Relaxed structures from a DFT study of the etch step *RhCl2 + *Cl → RhCl3(g) (the Rh is an adatom, and takes Cl from the terrace) on Rh(111) with 1.0 Cl per nm² on its terrace

They can include metastable forms and reference structures, such as a clean host or a free molecule. Learned potentials proposed many of the starting structures, and made any amorphous part.

A slab (3 Cl and 65 Rh atoms), relaxed in r2SCAN+rVV10 with the first 32 atoms held:
68
Lattice="10.7142 0 0 -5.3571 9.2788 0 0 0 22.5" pbc="T T F"
Rh 0 1.546 6
Rh 2.679 1.546 6
Rh 5.357 1.546 6
Rh 8.036 1.546 6
Rh -1.339 3.866 6
Rh 1.339 3.866 6
Rh 4.018 3.866 6
Rh 6.696 3.866 6
Rh -2.679 6.186 6
Rh 0 6.186 6
Rh 2.679 6.186 6
Rh 5.357 6.186 6
Rh -4.018 8.506 6
Rh -1.339 8.506 6
Rh 1.339 8.506 6
Rh 4.018 8.506 6
Rh 1.339 0.773 8.187
Rh 4.018 0.773 8.187
Rh 6.696 0.773 8.187
Rh 9.375 0.773 8.187
Rh 0 3.093 8.187
Rh 2.679 3.093 8.187
Rh 5.357 3.093 8.187
Rh 8.036 3.093 8.187
Rh -1.339 5.413 8.187
Rh 1.339 5.413 8.187
Rh 4.018 5.413 8.187
Rh 6.696 5.413 8.187
Rh -2.679 7.732 8.187
Rh 0 7.732 8.187
Rh 2.679 7.732 8.187
Rh 5.357 7.732 8.187
Rh 5.355 0.001 10.324
Rh 10.711 0.001 10.323
Rh -1.339 2.324 10.325
Rh 1.338 2.333 10.338
Rh 4.017 2.333 10.346
Rh 6.692 2.322 10.32
Rh -2.682 4.644 10.327
Rh 0.001 4.649 10.347
Rh 2.679 4.64 10.332
Rh -1.333 6.954 10.35
Rh 1.333 6.951 10.346
Rh 4.007 6.952 10.344
Rh 6.689 6.958 10.325
Rh 5.345 4.651 10.377
Rh -2.696 9.276 10.357
Rh 2.69 9.267 10.356
Rh 2.671 1.547 12.482
Rh 5.364 1.54 12.481
Rh -0.01 1.579 12.479
Rh 8.027 1.556 12.485
Rh -1.371 3.849 12.485
Rh 1.312 3.837 12.51
Rh 6.707 3.853 12.485
Rh -2.676 6.171 12.481
Rh 2.661 6.204 12.501
Rh 5.36 6.16 12.512
Rh -3.991 8.533 12.516
Rh -1.343 8.53 12.485
Rh 1.328 8.543 12.485
Rh 3.981 8.537 12.517
Rh 4.035 3.845 12.564
Rh -0.025 6.199 12.577
Cl 5.371 7.749 14.363
Rh 1.653 5.216 14.572
Cl 3.609 4.058 14.88
Cl -0.302 6.398 14.942

A slab (3 Cl and 65 Rh atoms), relaxed in r2SCAN+rVV10 with the first 32 atoms held:
68
Lattice="10.7142 0 0 -5.3571 9.2788 0 0 0 22.5" pbc="T T F"
Rh 0 1.546 6
Rh 2.679 1.546 6
Rh 5.357 1.546 6
Rh 8.036 1.546 6
Rh -1.339 3.866 6
Rh 1.339 3.866 6
Rh 4.018 3.866 6
Rh 6.696 3.866 6
Rh -2.679 6.186 6
Rh 0 6.186 6
Rh 2.679 6.186 6
Rh 5.357 6.186 6
Rh -4.018 8.506 6
Rh -1.339 8.506 6
Rh 1.339 8.506 6
Rh 4.018 8.506 6
Rh 1.339 0.773 8.187
Rh 4.018 0.773 8.187
Rh 6.696 0.773 8.187
Rh 9.375 0.773 8.187
Rh 0 3.093 8.187
Rh 2.679 3.093 8.187
Rh 5.357 3.093 8.187
Rh 8.036 3.093 8.187
Rh -1.339 5.413 8.187
Rh 1.339 5.413 8.187
Rh 4.018 5.413 8.187
Rh 6.696 5.413 8.187
Rh -2.679 7.732 8.187
Rh 0 7.732 8.187
Rh 2.679 7.732 8.187
Rh 5.357 7.732 8.187
Rh 2.686 0.006 10.332
Rh 5.355 0.001 10.337
Rh 10.71 0.005 10.322
Rh 1.337 2.337 10.341
Rh 4.016 2.331 10.349
Rh 6.688 2.33 10.345
Rh 9.368 2.328 10.343
Rh 2.682 4.639 10.327
Rh 8.029 4.64 10.322
Rh -4.013 6.953 10.339
Rh 1.338 6.956 10.317
Rh 4.022 6.952 10.324
Rh -0.01 4.643 10.356
Rh 5.35 4.624 10.371
Rh -1.34 6.952 10.356
Rh 2.653 9.272 10.358
Rh -0.001 1.539 12.484
Rh 2.655 1.542 12.485
Rh 5.345 1.541 12.483
Rh 8.034 1.515 12.478
Rh -1.356 3.838 12.538
Rh 1.314 3.851 12.512
Rh 6.686 3.854 12.537
Rh 0.021 6.15 12.513
Rh -2.7 6.204 12.529
Rh 2.72 6.217 12.467
Rh 5.341 6.219 12.471
Rh -4.027 8.521 12.481
Rh -1.377 8.528 12.485
Rh 1.339 8.517 12.548
Rh 4.034 8.514 12.478
Rh 4.012 3.851 12.576
Cl -2.693 4.664 14.414
Rh 1.686 5.404 14.55
Cl 0.545 7.449 14.639
Cl 3.428 3.948 14.883

A slab (3 Cl and 65 Rh atoms, net moment 2.2 μB), relaxed in r2SCAN+rVV10 with the first 32 atoms held:
68
Lattice="10.7142 0 0 -5.3571 9.2788 0 0 0 22.5" pbc="T T F"
Rh 0 1.546 6
Rh 2.679 1.546 6
Rh 5.357 1.546 6
Rh 8.036 1.546 6
Rh -1.339 3.866 6
Rh 1.339 3.866 6
Rh 4.018 3.866 6
Rh 6.696 3.866 6
Rh -2.679 6.186 6
Rh 0 6.186 6
Rh 2.679 6.186 6
Rh 5.357 6.186 6
Rh -4.018 8.506 6
Rh -1.339 8.506 6
Rh 1.339 8.506 6
Rh 4.018 8.506 6
Rh 1.339 0.773 8.187
Rh 4.018 0.773 8.187
Rh 6.696 0.773 8.187
Rh 9.375 0.773 8.187
Rh 0 3.093 8.187
Rh 2.679 3.093 8.187
Rh 5.357 3.093 8.187
Rh 8.036 3.093 8.187
Rh -1.339 5.413 8.187
Rh 1.339 5.413 8.187
Rh 4.018 5.413 8.187
Rh 6.696 5.413 8.187
Rh -2.679 7.732 8.187
Rh 0 7.732 8.187
Rh 2.679 7.732 8.187
Rh 5.357 7.732 8.187
Rh 2.685 0.006 10.341
Rh 5.353 0.002 10.343
Rh 10.709 0.006 10.329
Rh 1.336 2.336 10.345
Rh 6.687 2.329 10.349
Rh 9.367 2.327 10.348
Rh 2.682 4.639 10.33
Rh 8.028 4.64 10.326
Rh -4.014 6.954 10.345
Rh 1.337 6.956 10.32
Rh 4.022 6.953 10.329
Rh 4.016 2.329 10.353
Rh -0.011 4.643 10.362
Rh 5.35 4.623 10.375
Rh -1.341 6.953 10.361
Rh 2.653 9.273 10.363
Rh -0.002 1.54 12.49
Rh 2.655 1.543 12.491
Rh 5.345 1.542 12.491
Rh 8.034 1.517 12.484
Rh -1.355 3.84 12.54
Rh 1.315 3.853 12.515
Rh 6.685 3.855 12.539
Rh -2.699 6.203 12.533
Rh 0.022 6.151 12.515
Rh 2.718 6.216 12.47
Rh 5.341 6.217 12.477
Rh -4.029 8.52 12.49
Rh -1.375 8.527 12.491
Rh 4.033 8.513 12.485
Rh 4.011 3.853 12.578
Rh 1.34 8.516 12.551
Cl 8.021 4.662 14.421
Rh 1.686 5.405 14.556
Cl 0.538 7.445 14.644
Cl 3.423 3.944 14.885

A slab (3 Cl and 65 Rh atoms), relaxed in r2SCAN+rVV10 with the first 32 atoms held:
68
Lattice="10.7142 0 0 -5.3571 9.2788 0 0 0 22.5" pbc="T T F"
Rh 0 1.546 6
Rh 2.679 1.546 6
Rh 5.357 1.546 6
Rh 8.036 1.546 6
Rh -1.339 3.866 6
Rh 1.339 3.866 6
Rh 4.018 3.866 6
Rh 6.696 3.866 6
Rh -2.679 6.186 6
Rh 0 6.186 6
Rh 2.679 6.186 6
Rh 5.357 6.186 6
Rh -4.018 8.506 6
Rh -1.339 8.506 6
Rh 1.339 8.506 6
Rh 4.018 8.506 6
Rh 1.339 0.773 8.187
Rh 4.018 0.773 8.187
Rh 6.696 0.773 8.187
Rh 9.375 0.773 8.187
Rh 0 3.093 8.187
Rh 2.679 3.093 8.187
Rh 5.357 3.093 8.187
Rh 8.036 3.093 8.187
Rh -1.339 5.413 8.187
Rh 1.339 5.413 8.187
Rh 4.018 5.413 8.187
Rh 6.696 5.413 8.187
Rh -2.679 7.732 8.187
Rh 0 7.732 8.187
Rh 2.679 7.732 8.187
Rh 5.357 7.732 8.187
Rh 2.679 0.005 10.325
Rh 1.334 2.331 10.333
Rh 4.023 2.331 10.343
Rh 6.703 2.318 10.342
Rh 9.363 2.322 10.34
Rh -2.681 4.642 10.328
Rh 0.001 4.649 10.346
Rh 2.681 4.643 10.326
Rh 5.347 4.635 10.348
Rh -1.331 6.954 10.349
Rh 6.69 6.956 10.325
Rh 0.005 9.273 10.341
Rh 2.674 9.278 10.319
Rh 5.345 9.273 10.338
Rh 1.331 6.962 10.36
Rh 4.007 6.963 10.355
Rh 2.665 1.538 12.478
Rh 0.021 1.558 12.471
Rh 5.334 1.551 12.472
Rh 8.035 1.565 12.536
Rh 1.314 3.834 12.506
Rh -1.366 3.86 12.484
Rh 6.703 3.878 12.485
Rh -2.707 6.195 12.486
Rh 2.689 6.188 12.498
Rh 5.366 6.196 12.483
Rh -4.017 8.508 12.48
Rh -1.369 8.523 12.486
Rh 1.323 8.531 12.522
Rh 4.034 8.505 12.53
Rh 4.037 3.854 12.555
Rh -0.032 6.193 12.575
Cl 8.044 0.015 14.412
Rh 1.676 5.207 14.569
Cl 3.643 4.071 14.875
Cl -0.305 6.349 14.935

A slab (3 Cl and 65 Rh atoms, net moment 1 μB), relaxed in r2SCAN+rVV10 with the first 32 atoms held:
68
Lattice="10.7142 0 0 -5.3571 9.2788 0 0 0 22.5" pbc="T T F"
Rh 0 1.546 6
Rh 2.679 1.546 6
Rh 5.357 1.546 6
Rh 8.036 1.546 6
Rh -1.339 3.866 6
Rh 1.339 3.866 6
Rh 4.018 3.866 6
Rh 6.696 3.866 6
Rh -2.679 6.186 6
Rh 0 6.186 6
Rh 2.679 6.186 6
Rh 5.357 6.186 6
Rh -4.018 8.506 6
Rh -1.339 8.506 6
Rh 1.339 8.506 6
Rh 4.018 8.506 6
Rh 1.339 0.773 8.187
Rh 4.018 0.773 8.187
Rh 6.696 0.773 8.187
Rh 9.375 0.773 8.187
Rh 0 3.093 8.187
Rh 2.679 3.093 8.187
Rh 5.357 3.093 8.187
Rh 8.036 3.093 8.187
Rh -1.339 5.413 8.187
Rh 1.339 5.413 8.187
Rh 4.018 5.413 8.187
Rh 6.696 5.413 8.187
Rh -2.679 7.732 8.187
Rh 0 7.732 8.187
Rh 2.679 7.732 8.187
Rh 5.357 7.732 8.187
Rh 2.679 0.004 10.335
Rh 8.031 -0.001 10.323
Rh 1.334 2.331 10.338
Rh 4.024 2.329 10.349
Rh 6.702 2.319 10.348
Rh 9.364 2.323 10.347
Rh -2.68 4.641 10.336
Rh 2.682 4.642 10.33
Rh 6.691 6.955 10.334
Rh 0.005 9.274 10.347
Rh 5.345 9.275 10.344
Rh 0 4.649 10.354
Rh 5.349 4.635 10.354
Rh -1.332 6.954 10.352
Rh 1.329 6.962 10.367
Rh 4.007 6.963 10.36
Rh 2.667 1.537 12.485
Rh 0.02 1.557 12.479
Rh 5.334 1.551 12.48
Rh 8.034 1.565 12.541
Rh 1.314 3.832 12.51
Rh -1.363 3.86 12.493
Rh 6.703 3.877 12.492
Rh -2.705 6.195 12.494
Rh 2.689 6.189 12.499
Rh 5.367 6.195 12.491
Rh -4.018 8.509 12.49
Rh -1.367 8.521 12.492
Rh 1.326 8.529 12.526
Rh 4.032 8.505 12.533
Rh 4.035 3.854 12.559
Rh -0.033 6.195 12.586
Cl 8.045 0.019 14.423
Rh 1.702 5.193 14.575
Cl 3.675 4.063 14.888
Cl -0.28 6.322 14.95

A slab (3 Cl and 65 Rh atoms, net moment 1.5 μB), relaxed in r2SCAN+rVV10 with the first 32 atoms held:
68
Lattice="10.7142 0 0 -5.3571 9.2788 0 0 0 22.5" pbc="T T F"
Rh 0 1.546 6
Rh 2.679 1.546 6
Rh 5.357 1.546 6
Rh 8.036 1.546 6
Rh -1.339 3.866 6
Rh 1.339 3.866 6
Rh 4.018 3.866 6
Rh 6.696 3.866 6
Rh -2.679 6.186 6
Rh 0 6.186 6
Rh 2.679 6.186 6
Rh 5.357 6.186 6
Rh -4.018 8.506 6
Rh -1.339 8.506 6
Rh 1.339 8.506 6
Rh 4.018 8.506 6
Rh 1.339 0.773 8.187
Rh 4.018 0.773 8.187
Rh 6.696 0.773 8.187
Rh 9.375 0.773 8.187
Rh 0 3.093 8.187
Rh 2.679 3.093 8.187
Rh 5.357 3.093 8.187
Rh 8.036 3.093 8.187
Rh -1.339 5.413 8.187
Rh 1.339 5.413 8.187
Rh 4.018 5.413 8.187
Rh 6.696 5.413 8.187
Rh -2.679 7.732 8.187
Rh 0 7.732 8.187
Rh 2.679 7.732 8.187
Rh 5.357 7.732 8.187
Rh 5.356 0.001 10.331
Rh 10.71 0.002 10.329
Rh -1.339 2.324 10.334
Rh 1.338 2.333 10.343
Rh 6.693 2.322 10.328
Rh -2.681 4.643 10.336
Rh 2.68 4.64 10.336
Rh 4.007 6.953 10.347
Rh 6.69 6.957 10.332
Rh 4.018 2.332 10.351
Rh 0.001 4.649 10.354
Rh 5.346 4.65 10.382
Rh -1.334 6.954 10.353
Rh 1.332 6.951 10.353
Rh -2.695 9.276 10.364
Rh 2.69 9.267 10.362
Rh 2.673 1.546 12.487
Rh 5.363 1.54 12.49
Rh -0.009 1.576 12.487
Rh 8.027 1.556 12.492
Rh -1.367 3.85 12.495
Rh 1.312 3.836 12.514
Rh 6.707 3.854 12.491
Rh -2.678 6.175 12.488
Rh 2.665 6.205 12.504
Rh 5.361 6.161 12.515
Rh -3.991 8.533 12.522
Rh -1.343 8.53 12.49
Rh 1.329 8.54 12.492
Rh 3.983 8.537 12.521
Rh 4.034 3.846 12.567
Rh -0.027 6.2 12.588
Cl 5.371 7.749 14.371
Rh 1.678 5.205 14.578
Cl 3.638 4.047 14.889
Cl -0.273 6.386 14.956

A molecule (3 Cl and 1 Rh atoms), relaxed in r2SCAN+rVV10:
4
pbc="F F F"
Rh -0.122 -0.105 -0.461
Cl -0.466 -1.871 0.723
Cl -1.37 1.524 0.192
Cl 1.958 0.452 -0.455

A molecule (3 Cl and 1 Rh atoms, net moment 2 μB), relaxed in r2SCAN+rVV10:
4
pbc="F F F"
Rh 0.153 0.251 -0.017
Cl 2.221 -0.423 -0.021
Cl -1.397 1.777 -0.055
Cl -0.977 -1.605 0.093

A slab (3 Cl and 65 Rh atoms, net moment 1.4 μB), relaxed in r2SCAN+rVV10 with the first 32 atoms held:
68
Lattice="10.7142 0 0 -5.3571 9.2788 0 0 0 22.5" pbc="T T F"
Rh 0 1.546 6
Rh 2.679 1.546 6
Rh 5.357 1.546 6
Rh 8.036 1.546 6
Rh -1.339 3.866 6
Rh 1.339 3.866 6
Rh 4.018 3.866 6
Rh 6.696 3.866 6
Rh -2.679 6.186 6
Rh 0 6.186 6
Rh 2.679 6.186 6
Rh 5.357 6.186 6
Rh -4.018 8.506 6
Rh -1.339 8.506 6
Rh 1.339 8.506 6
Rh 4.018 8.506 6
Rh 1.339 0.773 8.187
Rh 4.018 0.773 8.187
Rh 6.696 0.773 8.187
Rh 9.375 0.773 8.187
Rh 0 3.093 8.187
Rh 2.679 3.093 8.187
Rh 5.357 3.093 8.187
Rh 8.036 3.093 8.187
Rh -1.339 5.413 8.187
Rh 1.339 5.413 8.187
Rh 4.018 5.413 8.187
Rh 6.696 5.413 8.187
Rh -2.679 7.732 8.187
Rh 0 7.732 8.187
Rh 2.679 7.732 8.187
Rh 5.357 7.732 8.187
Rh 2.69 0.004 10.337
Rh 10.706 0.005 10.344
Rh 1.34 2.323 10.333
Rh 6.698 2.317 10.338
Rh 9.373 2.32 10.348
Rh -0.003 4.641 10.327
Rh 2.675 4.629 10.339
Rh 6.696 6.947 10.333
Rh -1.336 6.96 10.335
Rh 1.335 6.962 10.332
Rh 4.011 6.951 10.334
Rh 4.024 2.329 10.366
Rh -2.664 4.626 10.374
Rh 5.353 4.626 10.363
Rh 0.015 9.276 10.369
Rh 2.67 9.275 10.357
Rh 0.009 1.512 12.493
Rh 2.68 1.524 12.491
Rh 5.36 1.545 12.501
Rh 8.034 1.54 12.495
Rh 1.356 3.876 12.474
Rh 6.704 3.864 12.5
Rh -2.685 6.2 12.494
Rh -0.026 6.201 12.498
Rh 2.694 6.185 12.462
Rh 5.373 6.197 12.489
Rh -4.012 8.5 12.492
Rh -1.353 8.503 12.496
Rh 4.038 8.497 12.489
Rh -1.353 3.864 12.565
Rh 4.028 3.866 12.611
Rh 1.343 8.51 12.596
Rh 1.334 5.566 14.547
Cl -0.179 3.686 14.656
Cl 3.448 4.247 14.864
Cl 1.575 7.871 14.863

A slab (3 Cl and 65 Rh atoms, net moment 2.5 μB), relaxed in r2SCAN+rVV10 with the first 32 atoms held:
68
Lattice="10.7142 0 0 -5.3571 9.2788 0 0 0 22.5" pbc="T T F"
Rh 0 1.546 6
Rh 2.679 1.546 6
Rh 5.357 1.546 6
Rh 8.036 1.546 6
Rh -1.339 3.866 6
Rh 1.339 3.866 6
Rh 4.018 3.866 6
Rh 6.696 3.866 6
Rh -2.679 6.186 6
Rh 0 6.186 6
Rh 2.679 6.186 6
Rh 5.357 6.186 6
Rh -4.018 8.506 6
Rh -1.339 8.506 6
Rh 1.339 8.506 6
Rh 4.018 8.506 6
Rh 1.339 0.773 8.187
Rh 4.018 0.773 8.187
Rh 6.696 0.773 8.187
Rh 9.375 0.773 8.187
Rh 0 3.093 8.187
Rh 2.679 3.093 8.187
Rh 5.357 3.093 8.187
Rh 8.036 3.093 8.187
Rh -1.339 5.413 8.187
Rh 1.339 5.413 8.187
Rh 4.018 5.413 8.187
Rh 6.696 5.413 8.187
Rh -2.679 7.732 8.187
Rh 0 7.732 8.187
Rh 2.679 7.732 8.187
Rh 5.357 7.732 8.187
Rh 2.683 0.015 10.346
Rh 1.337 2.321 10.328
Rh 4.022 2.331 10.35
Rh 6.704 2.32 10.337
Rh -2.672 4.637 10.331
Rh 0.002 4.637 10.338
Rh 2.677 4.637 10.325
Rh 5.353 4.635 10.346
Rh -1.332 6.961 10.329
Rh 4.019 6.959 10.339
Rh 0.007 9.275 10.336
Rh 2.685 9.277 10.331
Rh 0.001 0.009 10.351
Rh -1.324 2.327 10.39
Rh 1.347 6.938 10.399
Rh -4.007 6.954 10.373
Rh 2.712 1.539 12.515
Rh 5.388 1.529 12.502
Rh 8.03 1.534 12.496
Rh -1.351 3.836 12.519
Rh 4.027 3.817 12.532
Rh 6.686 3.846 12.487
Rh 1.329 3.872 12.464
Rh -2.708 6.21 12.524
Rh 0.021 6.216 12.522
Rh 5.378 6.198 12.489
Rh -4.003 8.51 12.491
Rh -1.33 8.536 12.487
Rh 1.35 8.515 12.498
Rh 4.02 8.506 12.487
Rh -0.004 1.524 12.58
Rh 2.69 6.198 12.552
Cl -1.36 5.427 14.374
Rh 2.346 3.09 14.564
Cl 3.467 5.143 14.659
Cl 0.622 1.61 14.881

A slab (3 Cl and 65 Rh atoms, net moment 2.4 μB), relaxed in r2SCAN+rVV10 with the first 32 atoms held:
68
Lattice="10.7142 0 0 -5.3571 9.2788 0 0 0 22.5" pbc="T T F"
Rh 0 1.546 6
Rh 2.679 1.546 6
Rh 5.357 1.546 6
Rh 8.036 1.546 6
Rh -1.339 3.866 6
Rh 1.339 3.866 6
Rh 4.018 3.866 6
Rh 6.696 3.866 6
Rh -2.679 6.186 6
Rh 0 6.186 6
Rh 2.679 6.186 6
Rh 5.357 6.186 6
Rh -4.018 8.506 6
Rh -1.339 8.506 6
Rh 1.339 8.506 6
Rh 4.018 8.506 6
Rh 1.339 0.773 8.187
Rh 4.018 0.773 8.187
Rh 6.696 0.773 8.187
Rh 9.375 0.773 8.187
Rh 0 3.093 8.187
Rh 2.679 3.093 8.187
Rh 5.357 3.093 8.187
Rh 8.036 3.093 8.187
Rh -1.339 5.413 8.187
Rh 1.339 5.413 8.187
Rh 4.018 5.413 8.187
Rh 6.696 5.413 8.187
Rh -2.679 7.732 8.187
Rh 0 7.732 8.187
Rh 2.679 7.732 8.187
Rh 5.357 7.732 8.187
Rh 0.002 0.009 10.338
Rh 2.676 0.007 10.332
Rh 5.359 0.007 10.332
Rh 8.034 0.009 10.338
Rh -1.339 2.326 10.331
Rh 4.018 2.321 10.337
Rh 0.005 4.638 10.348
Rh 2.679 4.638 10.325
Rh 5.357 4.638 10.325
Rh 8.031 4.638 10.348
Rh 1.349 6.957 10.346
Rh 4.018 6.96 10.341
Rh 6.687 6.957 10.346
Rh 1.354 2.333 10.396
Rh 6.682 2.334 10.396
Rh -1.339 6.972 10.37
Rh -0.013 1.55 12.497
Rh 8.049 1.55 12.497
Rh 2.644 1.551 12.521
Rh 5.392 1.551 12.521
Rh -1.339 3.87 12.487
Rh 4.018 3.858 12.454
Rh -2.678 6.198 12.49
Rh 0 6.198 12.49
Rh 2.71 6.216 12.514
Rh 5.326 6.216 12.514
Rh -4.046 8.499 12.488
Rh -1.339 8.466 12.525
Rh 1.368 8.499 12.488
Rh 4.018 8.54 12.503
Rh 1.323 3.881 12.575
Rh 6.713 3.881 12.575
Cl 4.018 0.748 14.373
Rh 4.017 5.099 14.57
Cl 1.779 4.608 14.817
Cl 6.256 4.611 14.816
